Relaxed structures: P63/mmc Be(10-10) on Pm-3m LaAlO3(110)

10 cells of Be(10-10) on 4 of LaAlO3(110), with [1-21-6] along [001]; the film is strained by +1.7% and −1.9% in the plane and −0.1% along its normal. The learned potential PET-MAD placed the film on the substrate, for up to three pairs of terminations. DFT then relaxed up to 6 Å on each side of the interface, with the rest of the substrate held and the rest of the film rigid, and the same atoms of each slab alone.

The interface (Al28Be120La28O84), relaxed in r2SCAN+rVV10:
260
Lattice="-7.5497 0 0 -3.7748 -10.6769 0 0 0 43.2" pbc="T T F"
O -9.436 -6.353 6.65
O -5.662 -6.353 6.65
O -5.662 -1.015 6.65
O -1.887 -1.015 6.65
O -7.549 -8.148 7.55
O -3.774 -8.148 7.55
La -7.549 -5.402 7.614
La -3.774 -5.402 7.614
O -7.549 -2.81 7.55
O -3.774 -2.81 7.55
La -7.549 -0.063 7.614
La -3.774 -0.063 7.614
Al -9.435 -7.852 7.723
Al -5.661 -7.852 7.723
Al -5.661 -2.514 7.723
Al -1.886 -2.514 7.723
O -9.435 -9.399 8.858
O -5.661 -9.399 8.858
O -5.661 -4.06 8.858
O -1.886 -4.06 8.858
O -9.437 -6.782 9.176
O -5.662 -6.782 9.176
O -5.662 -1.443 9.176
O -1.887 -1.443 9.176
Al -9.436 -10.673 10.333
O -7.549 -10.658 10.334
Al -5.661 -10.673 10.333
O -3.775 -10.658 10.334
O -7.549 -5.319 10.334
Al -5.661 -5.335 10.333
O -3.775 -5.319 10.334
Al -1.887 -5.335 10.333
La -7.551 -8.03 10.359
La -3.777 -8.03 10.359
La -7.551 -2.691 10.359
La -3.777 -2.691 10.359
O -9.436 -9.297 11.627
O -5.662 -9.297 11.627
O -5.662 -3.958 11.627
O -1.887 -3.958 11.627
O -9.435 -6.613 11.742
O -5.66 -6.613 11.742
O -5.66 -1.274 11.742
O -1.885 -1.274 11.742
Al -9.437 -8.008 13.01
O -7.55 -8.008 13.01
Al -5.662 -8.008 13.01
O -3.775 -8.008 13.01
La -7.55 -5.338 13.01
La -3.775 -5.338 13.01
O -7.55 -2.669 13.01
Al -5.662 -2.669 13.01
O -3.775 -2.669 13.01
Al -1.887 -2.669 13.01
La -3.775 0 13.01
La 0 0 13.01
O -9.437 -9.342 14.344
O -5.662 -9.342 14.344
O -9.437 -6.673 14.344
O -5.662 -6.673 14.344
O -5.662 -4.004 14.344
O -1.887 -4.004 14.344
O -5.662 -1.335 14.344
O -1.887 -1.335 14.344
La -7.55 -8.008 15.679
La -3.775 -8.008 15.679
O -7.55 -5.338 15.679
Al -5.662 -5.338 15.679
O -3.775 -5.338 15.679
Al -1.887 -5.338 15.679
La -7.55 -2.669 15.679
La -3.775 -2.669 15.679
Al -5.662 0 15.679
O -3.775 0 15.679
Al -1.887 0 15.679
O 0 0 15.679
O -9.437 -9.342 17.014
O -5.662 -9.342 17.014
O -9.437 -6.673 17.014
O -5.662 -6.673 17.014
O -5.662 -4.004 17.014
O -1.887 -4.004 17.014
O -5.662 -1.335 17.014
O -1.887 -1.335 17.014
Al -9.437 -8.008 18.348
O -7.55 -8.008 18.348
Al -5.662 -8.008 18.348
O -3.775 -8.008 18.348
La -7.55 -5.338 18.348
La -3.775 -5.338 18.348
O -7.55 -2.669 18.348
Al -5.662 -2.669 18.348
O -3.775 -2.669 18.348
Al -1.887 -2.669 18.348
La -3.775 0 18.348
La 0 0 18.348
O -9.474 -6.615 19.626
O -5.666 -1.298 19.631
O -9.39 -9.312 19.712
O -5.713 -9.321 19.719
O -5.619 -6.628 19.66
O -1.889 -1.319 19.665
O -5.648 -3.953 19.753
O -1.891 -3.96 19.754
O -3.781 -10.613 20.936
La -7.556 -8.028 21.011
La -3.744 -8.042 20.983
Al -9.412 -5.349 21.038
O -7.543 -5.343 20.969
Al -5.667 -5.327 21.042
La -7.558 -2.685 20.972
La -3.775 -2.645 21.019
Al -5.68 -0.029 21.021
Al -1.883 -0.024 21.048
O -3.766 -5.231 21.097
O -3.775 -0.093 21.066
O -9.445 -6.776 22.209
O -5.817 -1.469 22.229
O -5.628 -6.671 22.299
O -1.701 -1.449 22.308
O -9.424 -9.431 22.392
O -5.688 -9.436 22.444
O -5.801 -4.066 22.579
O -1.761 -4.106 22.617
O -3.761 -8.098 23.474
O -7.485 -8.015 23.54
Al -5.622 -7.965 23.545
O -3.793 -2.754 23.586
Al -9.429 -8.017 23.659
La -3.671 -5.443 23.663
Al -5.664 -2.576 23.66
Al -1.932 -2.555 23.715
La -3.836 -10.572 23.806
La -7.736 -10.534 23.843
La -7.475 -5.451 23.822
O -7.635 -2.868 24.279
O -9.335 -6.546 24.714
O -5.833 -1.132 24.724
O -2.222 -1.068 24.894
O -5.372 -6.844 24.98
Be -7.481 -2.948 25.95
Be -5.964 -10.463 26.177
Be -9.499 -9.253 26.208
Be -5.389 -8.15 26.152
Be -8.875 -7.079 26.161
Be -6.285 -0.774 26.212
Be -4.733 -6.12 26.331
Be -2.934 -1.788 26.265
Be -3.875 -3.954 26.483
Be -8.011 -5.018 26.715
Be -7.444 -8.788 26.846
Be -3.971 -9.82 26.889
Be -5.974 -4.401 26.941
Be -2.643 -5.58 27.049
Be -1.785 -3.42 27.021
Be -5.052 -2.322 27.032
Be -4.316 -0.178 27.044
Be -3.309 -7.702 27.063
Be -6.837 -6.69 27.05
Be -0.884 -1.287 27.073
Be -9.84 -10.35 28.217
Be -9.143 -8.24 28.222
Be -5.026 -7.184 28.244
Be -6.787 -1.812 28.231
Be -2.651 -0.731 28.242
Be -5.722 -9.299 28.277
Be -8.469 -6.149 28.346
Be -7.612 -3.85 28.345
Be -3.444 -2.876 28.338
Be -4.274 -5.028 28.351
Be -7.794 -9.827 28.924
Be -3.656 -8.773 28.926
Be -6.372 -5.556 28.852
Be -2.163 -4.483 28.902
Be -5.514 -3.394 28.919
Be -4.747 -1.249 28.941
Be -0.595 -0.209 28.941
Be -7.081 -7.715 28.952
Be -2.954 -6.656 28.97
Be -1.374 -2.312 28.951
Be -6.102 -10.363 30.237
Be -9.506 -9.292 30.232
Be -5.363 -8.223 30.235
Be -4.626 -6.088 30.245
Be -7.234 -2.874 30.243
Be -6.469 -0.738 30.238
Be -8.77 -7.167 30.255
Be -8.013 -5.014 30.275
Be -3.851 -3.95 30.268
Be -3.082 -1.809 30.261
Be -4.037 -9.823 30.892
Be -7.434 -8.755 30.892
Be -3.282 -7.687 30.892
Be -6.679 -6.62 30.892
Be -2.527 -5.552 30.892
Be -5.924 -4.484 30.892
Be -1.772 -3.417 30.892
Be -5.17 -2.349 30.892
Be -1.017 -1.281 30.892
Be -4.414 -0.214 30.892
Be -9.888 -10.357 32.196
Be -5.736 -9.289 32.196
Be -9.133 -8.221 32.196
Be -4.981 -7.154 32.196
Be -8.378 -6.086 32.196
Be -4.226 -5.018 32.196
Be -7.623 -3.95 32.196
Be -3.471 -2.883 32.196
Be -6.868 -1.815 32.196
Be -2.716 -0.748 32.196
Be -7.811 -9.823 32.809
Be -3.658 -8.756 32.809
Be -7.056 -7.688 32.809
Be -2.904 -6.62 32.809
Be -6.301 -5.553 32.809
Be -2.149 -4.485 32.809
Be -5.546 -3.417 32.809
Be -1.394 -2.35 32.809
Be -4.791 -1.282 32.809
Be -0.639 -0.214 32.809
Be -6.112 -10.357 34.141
Be -9.509 -9.289 34.141
Be -5.357 -8.221 34.141
Be -8.754 -7.154 34.141
Be -4.602 -6.086 34.141
Be -7.999 -5.018 34.141
Be -3.847 -3.951 34.141
Be -7.244 -2.883 34.141
Be -3.092 -1.815 34.141
Be -6.489 -0.748 34.141
Be -4.033 -9.818 34.735
Be -7.431 -8.751 34.735
Be -3.278 -7.683 34.735
Be -6.676 -6.615 34.735
Be -2.523 -5.548 34.735
Be -5.921 -4.48 34.735
Be -1.768 -3.412 34.735
Be -5.166 -2.345 34.735
Be -1.013 -1.277 34.735
Be -4.411 -0.209 34.735
Be -9.884 -10.352 36.091
Be -5.732 -9.285 36.091
Be -9.129 -8.217 36.091
Be -4.977 -7.149 36.091
Be -8.374 -6.082 36.091
Be -4.222 -5.014 36.091
Be -7.619 -3.946 36.091
Be -3.467 -2.879 36.091
Be -6.864 -1.811 36.091
Be -2.712 -0.743 36.091
Be -7.809 -9.817 36.635
Be -3.656 -8.749 36.635
Be -7.054 -7.681 36.635
Be -2.901 -6.614 36.635
Be -6.298 -5.546 36.635
Be -2.146 -4.479 36.635
Be -5.544 -3.411 36.635
Be -1.391 -2.343 36.635
Be -4.789 -1.275 36.635
Be -0.636 -0.208 36.635

The strained slab of P63/mmc Be(10-10) alone (Be120), relaxed in r2SCAN+rVV10:
120
Lattice="-7.5497 0 0 -3.7748 -10.6769 0 0 0 24" pbc="T T F"
Be -6.077 -10.37 6.922
Be -9.475 -9.303 6.922
Be -5.322 -8.235 6.922
Be -8.72 -7.167 6.922
Be -4.567 -6.099 6.922
Be -7.965 -5.032 6.922
Be -3.812 -3.964 6.922
Be -7.21 -2.896 6.922
Be -3.057 -1.828 6.922
Be -6.455 -0.761 6.922
Be -4.001 -9.836 7.429
Be -7.399 -8.768 7.429
Be -3.246 -7.701 7.429
Be -6.643 -6.633 7.429
Be -2.491 -5.565 7.429
Be -5.888 -4.498 7.429
Be -1.736 -3.43 7.429
Be -5.133 -2.362 7.429
Be -0.981 -1.294 7.429
Be -4.379 -0.227 7.429
Be -9.852 -10.37 8.812
Be -5.7 -9.302 8.812
Be -9.098 -8.235 8.812
Be -4.945 -7.167 8.812
Be -8.342 -6.099 8.812
Be -4.19 -5.031 8.812
Be -7.588 -3.964 8.812
Be -3.435 -2.896 8.812
Be -6.832 -1.828 8.812
Be -2.68 -0.761 8.812
Be -7.776 -9.836 9.379
Be -3.624 -8.768 9.379
Be -7.021 -7.701 9.379
Be -2.869 -6.633 9.379
Be -6.266 -5.565 9.379
Be -2.114 -4.498 9.379
Be -5.511 -3.43 9.379
Be -1.359 -2.362 9.379
Be -4.757 -1.295 9.379
Be -0.604 -0.227 9.379
Be -6.079 -10.37 10.724
Be -9.476 -9.302 10.724
Be -5.324 -8.234 10.724
Be -8.721 -7.166 10.724
Be -4.569 -6.099 10.724
Be -7.966 -5.031 10.724
Be -3.814 -3.963 10.724
Be -7.211 -2.896 10.724
Be -3.059 -1.828 10.724
Be -6.456 -0.76 10.724
Be -4.003 -9.836 11.348
Be -7.4 -8.768 11.348
Be -3.248 -7.7 11.348
Be -6.645 -6.633 11.348
Be -2.493 -5.565 11.348
Be -5.89 -4.497 11.348
Be -1.738 -3.43 11.348
Be -5.135 -2.362 11.348
Be -0.983 -1.294 11.348
Be -4.38 -0.226 11.348
Be -9.854 -10.37 12.653
Be -5.702 -9.302 12.653
Be -9.099 -8.234 12.653
Be -4.947 -7.167 12.653
Be -8.344 -6.099 12.653
Be -4.192 -5.031 12.653
Be -7.589 -3.963 12.653
Be -3.437 -2.896 12.653
Be -6.834 -1.828 12.653
Be -2.682 -0.76 12.653
Be -7.777 -9.836 13.265
Be -3.624 -8.769 13.265
Be -7.022 -7.701 13.265
Be -2.869 -6.633 13.265
Be -6.267 -5.566 13.265
Be -2.115 -4.498 13.265
Be -5.512 -3.43 13.265
Be -1.359 -2.362 13.265
Be -4.757 -1.295 13.265
Be -0.605 -0.227 13.265
Be -6.077 -10.37 14.597
Be -9.475 -9.302 14.597
Be -5.322 -8.234 14.597
Be -8.72 -7.167 14.597
Be -4.567 -6.099 14.597
Be -7.965 -5.031 14.597
Be -3.813 -3.964 14.597
Be -7.21 -2.896 14.597
Be -3.058 -1.828 14.597
Be -6.455 -0.76 14.597
Be -3.999 -9.831 15.191
Be -7.396 -8.764 15.191
Be -3.244 -7.696 15.191
Be -6.642 -6.628 15.191
Be -2.489 -5.561 15.191
Be -5.887 -4.493 15.191
Be -1.734 -3.425 15.191
Be -5.132 -2.357 15.191
Be -0.979 -1.29 15.191
Be -4.377 -0.222 15.191
Be -9.85 -10.365 16.547
Be -5.698 -9.298 16.547
Be -9.095 -8.23 16.547
Be -4.943 -7.162 16.547
Be -8.34 -6.095 16.547
Be -4.188 -5.027 16.547
Be -7.585 -3.959 16.547
Be -3.433 -2.892 16.547
Be -6.83 -1.824 16.547
Be -2.678 -0.756 16.547
Be -7.774 -9.83 17.092
Be -3.622 -8.762 17.092
Be -7.019 -7.694 17.092
Be -2.867 -6.627 17.092
Be -6.264 -5.559 17.092
Be -2.112 -4.491 17.092
Be -5.51 -3.424 17.092
Be -1.357 -2.356 17.092
Be -4.755 -1.288 17.092
Be -0.602 -0.221 17.092
